Relaxed surfaces of K2TaVN4 (Pbca)

Miller indices refer to the conventional cell with roughly a = 5.8 Å, b = 11.6 Å, c = 16.1 Å. A slab's termination, or an adsorbate's site, needn't be the most stable one. Unless it was free, the lattice is the bulk crystal's, which may come from another functional.

A (011) slab (32 K, 64 N, 16 Ta and 16 V atoms), relaxed in r2SCAN with the first 64 atoms held:
128
Lattice="5.7886 0 0 0 19.8793 0 0 0 33.546" pbc="T T F"
Ta 1.076 2.698 12.498
V 4.399 7.692 12.525
N 4.203 9.48 12.63
N 4.971 2.373 12.704
N 1.427 4.587 12.693
Ta 1.819 12.843 12.783
V 4.399 17.795 12.751
N 3.712 12.546 13.027
N 0.19 16.964 12.995
N 0.19 7.2 13.238
N 3.084 16.661 13.213
N 0.818 11.315 13.425
N 3.084 6.897 13.457
N 2.077 1.608 13.748
V 1.505 6.066 13.7
Ta 4.713 11.018 13.668
N 1.309 14.381 13.821
N 4.322 19.274 13.758
V 1.505 16.169 13.926
Ta 3.97 1.284 13.953
K 4.393 4.668 14.84
K 1.955 9.248 14.926
K 4.393 14.647 14.896
K 0.939 19.413 15.238
N 1.309 5.604 15.43
N 4.361 10.61 15.523
N 1.427 16.66 15.647
N 4.48 1.786 15.74
K 4.85 7.857 15.931
K 3.833 18.022 16.243
K 1.396 2.723 16.329
K 1.396 12.622 16.274
Ta 1.819 6.106 17.217
V 4.284 11.101 17.244
N 4.48 12.888 17.349
N 3.712 5.782 17.422
N 1.467 7.995 17.412
V 4.284 1.324 17.47
Ta 1.076 16.252 17.501
N 2.705 0.493 17.713
N 4.971 15.955 17.745
N 5.599 0.19 17.931
N 2.705 10.609 17.957
N 2.077 14.723 18.143
N 5.599 10.306 18.175
V 1.39 9.475 18.418
Ta 3.97 14.426 18.387
N 4.361 2.804 18.476
N 0.818 5.017 18.466
N 1.586 17.79 18.539
V 1.39 19.578 18.644
Ta 4.713 4.693 18.671
K 4.29 8.076 19.559
K 0.939 12.657 19.645
K 4.29 18.056 19.614
K 1.955 2.942 19.957
N 1.586 9.013 20.148
N 4.322 14.018 20.241
N 1.467 0.189 20.365
N 4.203 5.195 20.458
K 3.833 11.265 20.65
K 4.85 1.551 20.962
K 1.498 6.131 21.048
K 1.498 16.031 20.992
Ta 1.832 19.229 7.733
N 1.619 1.18 8.011
V 4.304 4.27 8.011
N 4.566 5.974 8.028
N 3.63 18.844 8.017
Ta 1.191 9.5 8.075
V 4.386 14.378 8.156
N 5.183 9.122 8.406
N 5.686 13.294 8.509
N 2.876 13.629 8.519
N 2.796 3.817 8.741
N 2.207 8.062 8.697
N 5.631 3.439 8.767
Ta 4.075 7.62 8.941
V 1.449 2.633 9.034
N 4.542 15.892 9.019
N 0.821 18.278 8.999
N 1.64 10.978 9.124
V 1.452 12.781 9.246
Ta 4.74 17.805 9.22
K 1.077 5.843 9.895
K 4.314 1.244 9.982
K 4.336 11.245 9.989
K 1.904 15.97 10.187
N 1.568 2.131 10.698
N 4.342 7.224 10.763
N 1.409 13.247 10.918
N 4.226 18.25 10.981
K 3.914 4.537 11.371
K 1.498 9.196 11.559
K 4.826 14.657 11.59
K 1.535 19.168 11.619
Ta 1.054 9.467 21.972
V 4.418 14.529 21.988
N 4.95 9.176 22.112
N 4.148 16.273 22.103
V 4.403 4.704 22.235
Ta 1.845 19.632 22.248
N 1.423 11.316 22.341
N 0.172 3.887 22.518
N 3.733 19.384 22.482
N 3.137 3.56 22.722
N 0.207 14.073 22.699
N 0.89 18.076 22.869
N 3.171 13.722 22.982
N 2.029 8.342 23.187
Ta 4.747 17.825 23.158
N 4.329 6.144 23.294
V 1.524 12.909 23.255
N 1.335 1.204 23.394
Ta 3.965 8.082 23.428
V 1.518 3.058 23.49
K 4.468 11.399 24.037
K 4.42 1.467 24.192
K 2.079 15.985 24.188
K 0.982 6.243 24.51
N 1.236 12.692 24.898
N 4.477 17.505 24.967
N 1.458 3.58 25.078
N 4.432 8.736 25.097
K 4.942 14.612 25.249
K 3.991 4.523 25.449
K 1.419 9.866 25.462
K 1.352 18.969 25.496

A (011) slab (32 K, 64 N, 16 Ta and 16 V atoms), relaxed in r2SCAN with the first 64 atoms held:
128
Lattice="5.7886 0 0 0 19.8793 0 0 0 33.546" pbc="T T F"
Ta 1.076 2.698 12.498
V 4.399 7.692 12.525
N 4.203 9.48 12.63
N 4.971 2.373 12.704
N 1.427 4.587 12.693
Ta 1.819 12.843 12.783
V 4.399 17.795 12.751
N 3.712 12.546 13.027
N 0.19 16.964 12.995
N 0.19 7.2 13.238
N 3.084 16.661 13.213
N 0.818 11.315 13.425
N 3.084 6.897 13.457
N 2.077 1.608 13.748
V 1.505 6.066 13.7
Ta 4.713 11.018 13.668
N 1.309 14.381 13.821
N 4.322 19.274 13.758
V 1.505 16.169 13.926
Ta 3.97 1.284 13.953
K 4.393 4.668 14.84
K 1.955 9.248 14.926
K 4.393 14.647 14.896
K 0.939 19.413 15.238
N 1.309 5.604 15.43
N 4.361 10.61 15.523
N 1.427 16.66 15.647
N 4.48 1.786 15.74
K 4.85 7.857 15.931
K 3.833 18.022 16.243
K 1.396 2.723 16.329
K 1.396 12.622 16.274
Ta 1.819 6.106 17.217
V 4.284 11.101 17.244
N 4.48 12.888 17.349
N 3.712 5.782 17.422
N 1.467 7.995 17.412
V 4.284 1.324 17.47
Ta 1.076 16.252 17.501
N 2.705 0.493 17.713
N 4.971 15.955 17.745
N 5.599 0.19 17.931
N 2.705 10.609 17.957
N 2.077 14.723 18.143
N 5.599 10.306 18.175
V 1.39 9.475 18.418
Ta 3.97 14.426 18.387
N 4.361 2.804 18.476
N 0.818 5.017 18.466
N 1.586 17.79 18.539
V 1.39 19.578 18.644
Ta 4.713 4.693 18.671
K 4.29 8.076 19.559
K 0.939 12.657 19.645
K 4.29 18.056 19.614
K 1.955 2.942 19.957
N 1.586 9.013 20.148
N 4.322 14.018 20.241
N 1.467 0.189 20.365
N 4.203 5.195 20.458
K 3.833 11.265 20.65
K 4.85 1.551 20.962
K 1.498 6.131 21.048
K 1.498 16.031 20.992
Ta 1.829 19.231 7.734
N 1.601 1.181 8.008
V 4.304 4.277 8.008
N 4.56 5.983 8.025
N 3.628 18.854 8.023
Ta 1.186 9.505 8.074
V 4.375 14.38 8.156
N 5.181 9.125 8.413
N 5.673 13.295 8.519
N 2.858 13.638 8.507
N 2.796 3.811 8.732
N 2.205 8.069 8.697
N 5.631 3.449 8.764
Ta 4.072 7.623 8.944
V 1.445 2.635 9.031
N 4.53 15.897 9.012
N 0.818 18.277 9
N 1.636 10.983 9.121
V 1.444 12.784 9.245
Ta 4.737 17.809 9.22
K 1.076 5.843 9.885
K 4.314 1.25 9.974
K 4.329 11.243 9.993
K 1.901 15.972 10.181
N 1.566 2.134 10.698
N 4.34 7.223 10.766
N 1.411 13.247 10.919
N 4.225 18.249 10.984
K 3.912 4.533 11.364
K 1.496 9.195 11.556
K 4.825 14.659 11.585
K 1.534 19.171 11.615
Ta 1.057 9.46 21.973
V 4.43 14.526 21.988
N 4.95 9.177 22.109
N 4.161 16.276 22.112
V 4.436 4.711 22.231
Ta 1.837 19.636 22.252
N 1.431 11.3 22.362
N 0.221 3.915 22.489
N 3.724 19.381 22.495
N 3.187 3.562 22.745
N 0.234 14.075 22.661
N 0.881 18.099 22.931
N 3.193 13.702 22.973
N 2.033 8.328 23.185
V 1.534 12.911 23.249
Ta 4.728 17.825 23.182
N 4.359 6.15 23.293
N 1.356 1.234 23.367
Ta 3.97 8.082 23.424
V 1.551 3.081 23.472
K 4.482 11.406 24.02
K 4.506 1.484 24.18
K 2.042 15.935 24.167
K 0.985 6.259 24.535
N 1.243 12.712 24.894
N 4.312 17.484 24.962
N 1.468 3.596 25.067
N 4.433 8.742 25.092
K 4.908 14.59 25.235
K 3.999 4.532 25.447
K 1.435 9.897 25.451
K 1.867 18.943 25.463

A (011) slab (32 K, 64 N, 16 Ta and 16 V atoms), relaxed in r2SCAN with the first 70 atoms held:
128
Lattice="5.7886 0 0 0 19.8793 0 0 0 34.5567" pbc="T T F"
K 1.955 16.004 12.213
N 1.586 2.196 12.405
N 4.322 7.201 12.498
N 1.467 13.251 12.622
N 4.203 18.257 12.715
K 3.833 4.448 12.907
K 1.498 9.214 13.249
K 4.85 14.613 13.219
K 1.498 19.193 13.305
Ta 1.076 2.698 14.192
V 4.399 7.692 14.219
N 4.203 9.48 14.324
N 4.971 2.373 14.397
N 1.427 4.587 14.387
V 4.399 17.795 14.445
Ta 1.819 12.843 14.477
N 3.712 12.546 14.72
N 0.19 16.964 14.688
N 0.19 7.2 14.932
N 3.084 16.661 14.907
N 0.818 11.315 15.118
N 3.084 6.897 15.15
N 2.077 1.608 15.441
V 1.505 6.066 15.393
Ta 4.713 11.018 15.362
N 1.309 14.381 15.515
N 4.322 19.274 15.452
Ta 3.97 1.284 15.647
V 1.505 16.169 15.62
K 4.393 4.668 16.534
K 1.955 9.248 16.62
K 4.393 14.647 16.589
K 0.939 19.413 16.932
N 1.309 5.604 17.124
N 4.361 10.61 17.217
N 1.427 16.66 17.34
N 4.48 1.786 17.433
K 4.85 7.857 17.625
K 3.833 18.022 17.937
K 1.396 2.723 18.023
K 1.396 12.622 17.968
Ta 1.819 6.106 18.91
V 4.284 11.101 18.937
N 4.48 12.888 19.042
N 3.712 5.782 19.115
N 1.467 7.995 19.105
V 4.284 1.324 19.163
Ta 1.076 16.252 19.195
N 2.705 0.493 19.406
N 4.971 15.955 19.438
N 5.599 0.19 19.625
N 2.705 10.609 19.65
N 2.077 14.723 19.837
N 5.599 10.306 19.869
V 1.39 9.475 20.112
Ta 3.97 14.426 20.08
N 4.361 2.804 20.17
N 0.818 5.017 20.16
N 1.586 17.79 20.233
V 1.39 19.578 20.338
Ta 4.713 4.693 20.365
K 4.29 8.076 21.252
K 0.939 12.657 21.338
K 4.29 18.056 21.307
K 1.955 2.942 21.65
N 1.586 9.013 21.842
N 4.322 14.018 21.935
N 1.467 0.189 22.058
N 4.203 5.195 22.151
K 3.833 11.265 22.343
N 4.184 4.029 7.929
N 4.392 14.699 8.09
K 1.43 14.8 8.053
K 1.281 5.168 8.174
K 4.674 1.458 8.364
K 4.05 11.56 8.621
V 4.233 4.382 9.526
Ta 1.88 19.176 9.453
N 1.543 1.105 9.582
N 4.664 6.175 9.704
V 4.372 14.456 9.727
N 3.73 18.965 9.704
Ta 1.148 9.424 9.776
N 5.74 13.254 10.123
N 2.774 13.593 10.088
N 5.1 9.273 10.157
N 5.612 3.366 10.321
N 2.615 3.87 10.31
N 2.122 7.923 10.345
N 1.811 10.934 10.65
V 1.389 2.669 10.656
Ta 4.049 7.661 10.652
N 0.905 18.206 10.739
N 4.499 15.986 10.751
V 1.465 12.76 10.876
Ta 4.771 17.83 10.938
K 0.976 5.82 11.786
K 4.277 1.292 11.865
K 4.356 11.319 11.948
K 1.433 15.951 22.609
K 1.511 6.099 22.692
K 4.812 1.57 22.771
Ta 1.018 9.439 23.618
V 4.323 14.509 23.681
N 4.883 9.064 23.818
N 1.29 11.284 23.806
V 4.4 4.721 23.901
N 3.977 16.335 23.907
Ta 1.739 19.609 23.904
N 3.174 3.52 24.247
N 0.176 4.024 24.235
N 3.667 19.347 24.212
N 0.049 14.016 24.433
N 0.689 17.997 24.4
N 3.015 13.676 24.468
V 1.417 12.814 24.83
Ta 4.641 17.846 24.78
N 1.125 1.216 24.853
N 2.059 8.305 24.852
V 1.556 3.009 25.031
N 4.246 6.286 24.975
Ta 3.909 8.094 25.104
K 1.739 15.71 25.936
K 1.114 5.932 26.193
K 4.507 2.222 26.383
K 4.358 12.469 26.504
N 1.397 12.571 26.467
N 1.605 3.361 26.627

A (102) slab (48 K, 96 N, 24 Ta and 24 V atoms), relaxed in r2SCAN with the first 84 atoms held:
192
Lattice="11.6415 0 0 0 19.8417 0 0 0 30.1867" pbc="T T F"
K 11.607 9.889 12.24
K 5.855 19.81 12.24
K 5.787 9.829 12.323
K 0.034 19.75 12.323
N 2.711 8.998 12.438
N 3.11 18.918 12.438
K 8.924 4.305 12.481
K 8.539 14.225 12.481
N 5.67 3.322 12.698
N 0.15 13.243 12.698
N 11.491 2.798 12.788
N 5.971 12.719 12.788
K 3.103 1.815 13.005
N 8.93 7.043 13.048
K 2.718 11.736 13.005
N 8.532 16.964 13.048
K 0.034 6.152 13.245
K 5.855 6.212 13.162
K 5.787 16.073 13.245
K 11.607 16.132 13.162
K 8.924 1.222 13.83
K 8.539 11.143 13.83
N 3.11 6.309 14.07
N 2.711 16.229 14.07
Ta 2.735 8.204 14.199
Ta 3.086 18.125 14.199
V 0.14 2.997 14.55
V 5.96 3.064 14.457
V 5.681 12.917 14.55
V 11.502 12.984 14.457
N 5.67 1.33 14.831
N 1.822 3.537 14.843
Ta 8.555 7.771 14.803
N 6.813 8.587 14.761
N 0.15 11.251 14.831
N 3.999 13.457 14.843
Ta 8.907 17.691 14.803
N 10.649 18.508 14.761
N 7.643 3.514 14.875
N 9.82 13.434 14.875
N 0.993 8.425 14.986
N 4.828 18.346 14.986
N 10.649 4.238 15.2
N 6.813 14.159 15.2
N 3.999 9.15 15.312
N 9.82 9.127 15.344
N 7.643 19.047 15.344
N 1.822 19.07 15.312
N 11.491 1.412 15.356
N 4.828 4.076 15.425
Ta 3.086 4.893 15.384
N 5.971 11.333 15.356
N 0.993 13.997 15.425
Ta 2.735 14.813 15.384
V 11.502 9.667 15.637
V 5.96 19.587 15.637
V 5.681 9.6 15.73
V 0.14 19.52 15.73
Ta 8.907 4.459 15.987
Ta 8.555 14.38 15.987
N 8.532 6.355 16.117
N 8.93 16.275 16.117
K 3.103 1.52 16.356
K 2.718 11.441 16.356
K 11.607 6.511 16.941
K 5.855 16.432 16.941
K 5.787 6.452 17.025
K 0.034 16.372 17.025
N 2.711 5.62 17.139
N 3.11 15.541 17.139
K 8.924 0.927 17.182
K 8.539 10.848 17.182
N 0.15 9.865 17.399
N 5.67 19.786 17.399
N 5.971 9.341 17.489
N 11.491 19.262 17.489
N 8.93 3.666 17.749
K 2.718 8.359 17.706
N 8.532 13.586 17.749
K 3.103 18.279 17.706
K 0.034 2.774 17.946
K 5.855 2.834 17.863
K 5.787 12.695 17.946
K 11.607 12.755 17.863
K 9.102 7.786 7.824
K 8.36 17.707 7.824
N 11.25 6.361 8.27
N 6.212 16.282 8.27
N 8.648 0.385 8.541
N 8.814 10.306 8.541
K 11.567 0.082 8.552
K 5.895 10.003 8.552
K 11.612 9.614 8.749
K 5.85 19.535 8.749
K 9.419 4.324 8.86
K 8.044 14.245 8.86
N 2.674 0.065 9.329
N 3.147 9.986 9.329
Ta 3.116 1.876 9.502
Ta 2.705 11.797 9.502
V 0.097 6.484 9.827
V 5.724 16.405 9.827
V 5.971 6.46 9.865
V 11.491 16.381 9.865
N 1.832 7.21 10.008
N 3.988 17.131 10.008
N 10.66 2.103 10.098
N 7.643 6.864 10.06
N 6.802 12.024 10.098
N 9.819 16.785 10.06
Ta 8.907 1.197 10.157
Ta 8.555 11.118 10.157
N 4.789 1.874 10.316
N 5.574 4.835 10.268
N 1.032 11.795 10.316
N 0.247 14.756 10.268
N 4.874 7.647 10.54
N 0.947 17.568 10.54
N 7.557 2.616 10.595
N 1.929 2.698 10.643
N 10.618 7.741 10.602
Ta 3.078 8.454 10.596
N 9.905 12.536 10.595
N 3.892 12.619 10.643
N 6.844 17.662 10.602
Ta 2.743 18.375 10.596
N 11.54 4.812 10.7
N 5.922 14.732 10.7
V 0.141 3.117 11.029
V 5.95 3.148 10.957
V 5.68 13.038 11.029
V 11.512 13.069 10.957
Ta 8.885 7.883 11.298
Ta 8.578 17.804 11.298
K 2.98 5.104 11.464
K 2.84 15.025 11.464
N 8.5 9.739 11.563
N 8.962 19.66 11.563
N 3.141 2.924 18.624
N 2.679 12.845 18.624
K 8.661 7.559 18.723
K 8.801 17.48 18.723
Ta 2.757 4.78 18.889
Ta 3.064 14.701 18.889
V 5.692 9.515 19.229
V 11.501 9.546 19.158
V 0.129 19.436 19.229
V 5.962 19.467 19.158
N 7.749 0.044 19.544
N 0.101 7.852 19.487
N 9.713 9.965 19.544
N 5.719 17.772 19.487
N 1.736 0.127 19.592
Ta 8.564 4.209 19.591
N 1.024 4.922 19.585
N 6.767 5.016 19.647
N 4.085 10.048 19.592
Ta 8.899 14.13 19.591
N 4.797 14.843 19.585
N 10.695 14.937 19.647
N 10.61 0.868 19.871
N 6.068 7.828 19.919
N 6.853 10.789 19.871
N 11.394 17.749 19.919
Ta 3.086 1.546 20.03
Ta 2.735 11.466 20.03
N 4.839 0.639 20.089
N 3.999 5.8 20.127
N 0.981 10.56 20.089
N 1.822 15.72 20.127
N 9.809 5.453 20.179
N 7.653 15.374 20.179
V 5.67 6.203 20.322
V 0.151 16.124 20.322
V 11.544 6.179 20.36
V 5.918 16.1 20.36
Ta 8.937 0.867 20.685
Ta 8.525 10.788 20.685
N 8.494 2.677 20.857
N 8.968 12.598 20.857
K 2.223 8.339 21.327
K 3.598 18.26 21.327
K 0.029 3.049 21.437
K 5.791 12.97 21.437
N 2.827 2.357 21.646
K 5.747 2.66 21.635
N 2.994 12.278 21.646
K 0.074 12.581 21.635
N 0.391 6.302 21.917
N 5.429 16.223 21.917
K 2.539 4.877 22.363
K 3.281 14.798 22.363

A (001) slab (16 K, 32 N, 8 Ta and 8 V atoms), relaxed in r2SCAN:
64
Lattice="5.7886 0 0 0 11.6415 0 0 0 31.3008" pbc="T T F"
N 3.401 5.757 8.201
N 5.282 11.578 8.201
K 4.167 3.005 8.25
K 4.516 8.826 8.25
V 1.874 5.564 8.731
V 1.02 11.384 8.731
N 1.511 3.831 9.059
N 1.383 9.652 9.059
N 1.441 0.856 10.086
N 1.454 6.676 10.086
K 4.09 0.108 10.632
Ta 1.084 2.696 10.567
K 4.593 5.929 10.632
Ta 1.81 8.517 10.567
N 4.989 2.814 10.965
N 3.694 8.635 10.965
N 2.088 3.096 12.182
N 0.806 8.917 12.182
Ta 3.975 3.118 12.583
Ta 4.708 8.939 12.583
K 1.462 0.033 12.884
K 1.433 5.854 12.884
N 4.461 4.841 13.28
N 4.222 10.662 13.28
N 4.339 1.836 13.985
N 4.344 7.656 13.985
V 4.395 0.173 14.643
V 4.287 5.993 14.643
K 0.946 3.11 14.785
K 1.948 8.93 14.785
N 2.723 5.718 15.484
N 0.171 11.539 15.484
N 5.617 5.718 15.816
N 3.065 11.539 15.816
K 3.84 3.11 16.516
K 4.843 8.93 16.516
V 1.501 0.173 16.658
V 1.393 5.993 16.658
N 1.445 1.836 17.316
N 1.45 7.656 17.316
N 1.566 4.841 18.021
N 1.328 10.662 18.021
K 4.356 0.033 18.417
K 4.327 5.854 18.417
Ta 1.08 3.118 18.717
Ta 1.814 8.939 18.717
N 4.982 3.096 19.119
N 3.701 8.917 19.119
N 2.094 2.814 20.336
N 0.8 8.635 20.336
K 1.196 0.108 20.669
Ta 3.979 2.696 20.734
K 1.698 5.929 20.669
Ta 4.704 8.517 20.734
N 4.335 0.856 21.214
N 4.348 6.676 21.214
N 4.405 3.831 22.242
N 4.278 9.652 22.242
V 4.768 5.564 22.57
V 3.915 11.384 22.57
K 1.273 3.005 23.051
N 0.507 5.757 23.1
K 1.622 8.826 23.051
N 2.387 11.578 23.1

A (101) slab (32 K, 64 N, 16 Ta and 16 V atoms), relaxed in r2SCAN with the first 52 atoms held:
128
Lattice="11.6415 0 0 0 17.1222 0 0 0 26.079" pbc="T T F"
N 10.649 13.181 10.993
Ta 3.086 13.861 10.99
K 8.539 2.959 11.084
K 11.607 4.98 11.215
K 5.787 4.945 11.312
N 4.828 13.087 11.254
N 8.532 15.468 11.293
N 5.67 10.284 11.436
N 0.15 2.074 11.562
Ta 3.086 7.181 11.666
Ta 8.907 13.61 11.689
N 5.971 1.595 11.793
N 11.491 10.507 11.919
K 11.607 15.845 12.043
N 2.711 5.323 12.062
N 10.649 7.703 12.101
K 5.787 15.811 12.14
K 2.718 0.709 12.271
Ta 8.907 6.929 12.365
N 4.828 7.61 12.362
N 1.822 8.395 12.476
N 7.643 8.382 12.513
N 2.711 15.043 12.478
V 5.96 8.982 12.646
V 0.14 8.943 12.754
K 3.103 10.886 12.851
K 8.539 0.366 13.228
V 11.502 2.308 13.324
V 5.681 2.27 13.433
N 3.999 2.869 13.566
N 9.82 2.856 13.603
N 8.93 13.331 13.601
N 6.813 3.642 13.717
Ta 2.735 4.322 13.714
K 8.924 10.542 13.808
K 5.855 12.563 13.939
N 0.993 3.548 13.978
N 8.93 5.929 14.017
K 0.034 12.528 14.036
N 0.15 0.744 14.16
N 5.67 9.657 14.286
Ta 8.555 4.071 14.413
Ta 2.735 14.763 14.39
N 11.491 9.177 14.517
N 5.971 0.967 14.643
K 5.855 6.306 14.767
N 3.11 12.905 14.786
N 6.813 15.286 14.825
K 0.034 6.271 14.863
K 3.103 8.292 14.995
Ta 8.555 14.512 15.089
N 0.993 15.192 15.086
K 8.634 2.206 7.801
V 11.442 4.411 8
N 9.797 4.835 8.06
V 5.589 4.368 8.175
K 8.858 12.369 8.338
N 8.875 15.168 8.295
N 3.869 4.783 8.376
Ta 2.709 6.278 8.364
N 6.581 5.712 8.464
N 0.918 5.704 8.567
K 5.93 14.443 8.579
K 11.561 14.525 8.705
N 0.084 2.905 8.781
N 8.782 7.826 8.827
N 5.815 11.591 8.899
Ta 2.795 16.795 8.923
Ta 8.487 6.065 9.039
N 6.062 2.992 9.129
K 6.038 8.602 9.116
K 3.051 10.704 9.08
N 11.49 11.224 9.111
K 11.435 8.394 9.273
N 3.126 15.014 9.336
N 6.823 0.192 9.383
N 1.113 0.106 9.602
Ta 8.582 16.398 9.618
N 9.939 0.759 9.728
N 3.105 7.506 9.7
N 4.009 0.803 9.777
V 11.519 1.431 9.927
V 5.736 1.369 10.031
K 2.661 3.211 10.156
K 8.956 9.914 10.564
V 5.997 11.842 10.552
V 0.149 11.81 10.651
N 1.88 12.427 10.802
N 8.561 5.658 10.94
N 7.707 12.378 10.88
N 3.081 5.593 15.139
N 3.935 15.995 15.199
N 9.762 15.946 15.277
V 11.493 16.564 15.428
K 2.686 1.337 15.515
V 5.645 16.532 15.527
K 8.981 8.04 15.923
V 5.906 9.882 16.048
V 0.122 9.82 16.152
N 7.633 10.449 16.302
N 8.537 3.746 16.379
N 1.702 10.492 16.351
N 10.528 11.146 16.477
Ta 3.059 11.976 16.461
N 4.819 11.059 16.696
N 8.516 13.36 16.742
K 0.206 2.857 16.806
N 0.151 0.027 16.968
K 8.59 0.547 16.999
K 5.603 2.649 16.963
Ta 3.154 5.186 17.04
N 5.58 8.26 16.95
Ta 8.846 11.579 17.156
N 5.827 16.782 17.18
N 2.859 3.426 17.252
N 11.557 8.346 17.298
K 0.081 13.848 17.374
N 10.723 5.548 17.512
K 5.711 13.931 17.5
N 5.061 5.539 17.615
Ta 8.933 4.973 17.715
N 7.772 6.469 17.702
K 2.783 16.005 17.741
N 2.767 13.206 17.784
V 6.053 6.883 17.904
N 1.844 6.416 18.019
V 0.199 6.84 18.079
K 3.007 9.045 18.278

A (112) slab (48 K, 96 N, 24 Ta and 24 V atoms), relaxed in r2SCAN with the first 72 atoms held:
192
Lattice="13.0013 0 0 5.1546 19.1605 0 0 0 28.6662" pbc="T T F"
K 6.775 13.214 12
K 4.542 3.541 12.144
N 7.628 4.343 12.139
N 14.041 7.439 12.09
N 4.23 11.252 12.217
N 10.643 14.348 12.168
K 13.728 15.15 12.163
K 11.496 5.477 12.307
N 3.974 14.165 12.454
K 11.061 17.228 12.53
N 3.613 6.164 12.633
K 8.499 7.582 12.632
N 5.518 16.675 12.624
V 0.852 3.005 12.71
V 16.13 12.597 12.692
N 11.927 9.607 12.886
Ta 5.562 10.048 12.908
Ta 3.3 0.383 13.04
N 14.861 19.091 13.035
N 2.324 2.05 13.068
K 12.44 12.304 13.414
N 8.14 15.22 13.448
K 10.207 2.631 13.558
N 5.087 0.748 13.654
V 9.68 14.34 13.69
K 12.468 0.11 13.88
V 7.302 4.636 13.882
K 14.938 9.657 13.931
N 6.851 11.106 13.883
Ta 6.851 16.546 14.007
N 6.375 6.171 14.061
Ta 4.588 6.881 14.138
N 4.698 8.814 14.118
N 9.354 12.632 14.146
N 13.009 3.438 14.235
N 7.632 18.298 14.267
N 15.686 12.449 14.431
N 13.216 16.749 14.399
N 6.339 3.255 14.521
N 10.995 7.073 14.549
Ta 11.105 9.006 14.528
N 9.318 9.716 14.606
K 13.756 6.229 14.735
Ta 13.997 18.501 14.66
N 8.842 4.781 14.783
V 8.392 11.25 14.785
K 16.227 15.776 14.786
V 6.013 1.547 14.976
N 10.607 15.139 15.013
K 5.486 13.255 15.108
N 7.554 0.667 15.218
K 3.254 3.582 15.252
N 13.369 13.837 15.598
Ta 12.394 15.504 15.627
N 5.987 15.957 15.631
Ta 10.131 5.839 15.758
N 3.766 6.28 15.78
V 12.565 3.29 15.974
K 7.195 8.305 16.034
N 12.081 9.723 16.033
V 14.841 12.882 15.957
N 15.33 18.372 16.042
K 9.787 17.819 16.137
N 11.72 1.722 16.213
N 11.464 4.635 16.449
K 4.198 10.41 16.359
K 1.965 0.737 16.503
N 5.05 1.539 16.498
N 8.066 11.544 16.527
K 11.151 12.346 16.522
N 14.653 8.448 16.576
K 8.918 2.673 16.666
K 10.19 4.168 7.664
K 7.4 6.196 7.785
N 10.44 6.882 7.886
K 12.006 9.256 7.974
N 6.77 13.885 8.057
N 4.488 1.82 8.229
V 5.856 15.454 8.41
N 6.765 16.77 8.392
Ta 7.932 12.543 8.554
K 8.402 0.944 8.743
N 14.696 12.384 8.745
N 12.16 2.847 8.842
N 7.582 3.543 8.893
V 4.092 6.478 8.873
N 5.223 7.864 8.949
Ta 5.691 3.155 9.029
N 6.866 11.092 9.134
N 10.849 18.214 9.15
N 4.83 4.925 9.174
K 12.81 5.619 9.18
K 15.066 14.972 9.173
N 8.369 8.399 9.296
K 1.82 2.842 9.421
V 9.858 7.234 9.396
K 4.366 12.444 9.439
V 12.062 17.021 9.359
Ta 6.706 9.179 9.607
Ta 4.625 0.572 9.713
N 11.411 15.483 9.748
N 2.682 6.581 9.832
N 9.067 13.213 9.88
N 4.944 15.315 9.924
N 10.793 0.136 10.024
N 9.179 5.664 10.093
N 13.504 9.862 10.163
Ta 13.709 11.832 10.157
N 11.887 12.663 10.226
Ta 11.424 2.018 10.294
K 8.587 16.252 10.265
K 5.755 18.439 10.3
N 11.272 7.771 10.444
K 3.114 9.264 10.429
N 13.323 17.634 10.416
N 5.702 1.939 10.514
V 8.501 4.126 10.486
V 10.731 13.881 10.47
N 9.794 2.996 10.803
N 8.53 19.108 11.11
K 6.117 6.335 11.215
Ta 15.016 18.23 11.278
Ta 12.679 8.658 11.383
N 6.454 9.086 11.484
K 9.652 10.787 11.504
N 15.894 16.562 11.471
V 2.152 6.141 11.62
V 4.394 15.678 11.638
N 12.763 2.04 11.732
N 14.657 12.527 11.741
N 1.331 4.566 11.774
K 7.513 1.556 12.256
K 8.18 14.331 16.41
N 1.036 3.36 16.925
N 14.362 11.321 16.892
N 15.931 13.847 16.934
V 11.299 0.209 17.028
V 13.541 9.746 17.047
K 6.041 5.1 17.163
N 9.239 6.801 17.182
N 17.956 18.486 17.196
Ta 3.015 7.229 17.284
Ta 5.832 16.817 17.388
K 9.576 9.551 17.451
N 12.318 15.939 17.556
N 5.899 12.89 17.864
V 4.963 2.005 18.196
K 12.579 6.622 18.237
N 4.421 8.116 18.223
V 7.192 11.761 18.18
N 9.991 13.948 18.152
N 7.524 17.413 18.25
N 3.807 3.224 18.44
Ta 4.27 13.869 18.372
K 15.093 16.608 18.366
K 12.261 18.795 18.401
Ta 1.985 4.054 18.51
N 2.189 6.025 18.504
N 6.514 10.223 18.573
N 4.9 15.75 18.642
N 10.75 0.572 18.742
N 6.627 2.674 18.786
N 13.011 9.306 18.834
N 4.283 0.404 18.919
Ta 11.068 15.315 18.953
Ta 8.987 6.708 19.06
K 11.327 3.443 19.227
K 13.873 13.045 19.246
V 5.835 8.653 19.27
V 8.786 18.026 19.307
N 7.324 7.488 19.37
K 0.627 0.914 19.494
N 8.828 4.795 19.532
K 2.884 10.268 19.486
N 10.864 10.961 19.492
N 9.998 16.833 19.516
Ta 10.002 12.732 19.637
N 10.47 8.022 19.718
V 11.601 9.409 19.793
N 8.111 12.344 19.774
N 3.533 13.04 19.824
N 0.998 3.503 19.922
K 7.292 14.943 19.924
Ta 7.761 3.344 20.112
V 9.837 0.433 20.257
N 14.083 18.277 20.275
N 11.205 14.067 20.437
N 8.924 2.002 20.61
K 3.688 6.631 20.692
N 5.253 9.004 20.78
K 8.293 9.69 20.881
K 5.504 11.719 21.002
